Relaxed crystal structures

Fe2Co5Si (Pbam), relaxed in r2SCAN:
{"group": "Pbam", "cell": {"a": 4.817, "b": 9.442, "c": 3.862}, "sites": [["Fe", "4g", 0.1679, 0.1293, 0], ["Co", "2b", 0, 0, 0.5], ["Co", "4g", 0.173, 0.3859, 0], ["Co", "4h", 0.1292, 0.7459, 0.5], ["Si", "2d", 0, 0.5, 0.5]]}

Fe2Co5Ge (Pbam), relaxed in r2SCAN:
{"group": "Pbam", "cell": {"a": 4.864, "b": 9.557, "c": 3.916}, "sites": [["Fe", "4g", 0.1686, 0.128, 0], ["Co", "2b", 0, 0, 0.5], ["Co", "4g", 0.1781, 0.3815, 0], ["Co", "4h", 0.134, 0.7493, 0.5], ["Ge", "2d", 0, 0.5, 0.5]]}

Co5Ru2Si (Pbam), relaxed in r2SCAN:
{"group": "Pbam", "cell": {"a": 4.986, "b": 9.858, "c": 3.837}, "sites": [["Ru", "4g", 0.1835, 0.1351, 0], ["Co", "2b", 0, 0, 0.5], ["Co", "4g", 0.1834, 0.3902, 0], ["Co", "4h", 0.0804, 0.7516, 0.5], ["Si", "2d", 0, 0.5, 0.5]]}

Rh7Ge (Cmmm), relaxed in r2SCAN:
{"group": "Cmmm", "cell": {"a": 5.369, "b": 10.713, "c": 3.83}, "sites": [["Rh", "2a", 0, 0, 0], ["Rh", "4i", 0, 0.2535, 0], ["Rh", "8q", 0.2493, 0.1259, 0.5], ["Ge", "2b", 0.5, 0, 0]]}

Co7Ge (Cmmm), relaxed in r2SCAN:
{"group": "Cmmm", "cell": {"a": 5.002, "b": 9.986, "c": 3.581}, "sites": [["Co", "2a", 0, 0, 0], ["Co", "4i", 0, 0.2468, 0], ["Co", "8q", 0.2441, 0.1275, 0.5], ["Ge", "2b", 0.5, 0, 0]]}

Ru7Ge (Cmmm), relaxed in r2SCAN:
{"group": "Cmmm", "cell": {"a": 5.347, "b": 10.809, "c": 3.792}, "sites": [["Ru", "2a", 0, 0, 0], ["Ru", "4i", 0, 0.2407, 0], ["Ru", "8q", 0.2427, 0.1277, 0.5], ["Ge", "2b", 0.5, 0, 0]]}
